Relaxed crystal structures

Mo3Be (Pm-3n), relaxed in r2SCAN:
{"group": "Pm-3n", "cell": {"a": 4.822}, "sites": [["Mo", "6c", 0.25, 0, 0.5], ["Be", "2a", 0, 0, 0]]}

Mo3B (Cmcm), relaxed in r2SCAN:
{"group": "Cmcm", "cell": {"a": 3.157, "b": 21.076, "c": 3.127}, "sites": [["Mo", "4c", 0, 0.0584, 0.25], ["Mo", "4c", 0, 0.3589, 0.25], ["Mo", "4c", 0, 0.2119, 0.25], ["B", "4c", 0, 0.4764, 0.25]]}

Mo2B (I4/mcm), no spin, relaxed in r2SCAN:
{"group": "I4/mcm", "cell": {"a": 5.539, "c": 4.748}, "sites": [["Mo", "8h", 0.1695, 0.6695, 0], ["B", "4a", 0, 0, 0.25]]}

Mo3B (P6322), relaxed in r2SCAN:
{"group": "P6_322", "cell": {"a": 5.178, "c": 4.753}, "sites": [["Mo", "6g", 0.3098, 0, 0], ["B", "2c", "1/3", "2/3", 0.25]]}

Mo3B (P422), relaxed in r2SCAN:
{"group": "P422", "cell": {"a": 5.748, "c": 4.806}, "sites": [["Mo", "8p", 0.3493, 0.1778, 0.2586], ["Mo", "1a", 0, 0, 0], ["B", "1b", 0, 0, 0.5], ["B", "1c", 0.5, 0.5, 0], ["B", "1d", 0.5, 0.5, 0.5]]}

Mo3Be (Cmcm), relaxed in r2SCAN:
{"group": "Cmcm", "cell": {"a": 3.16, "b": 21.455, "c": 3.209}, "sites": [["Mo", "4c", 0, 0.0658, 0.25], ["Mo", "4c", 0, 0.3587, 0.25], ["Mo", "4c", 0, 0.2142, 0.25], ["Be", "4c", 0, 0.4731, 0.25]]}
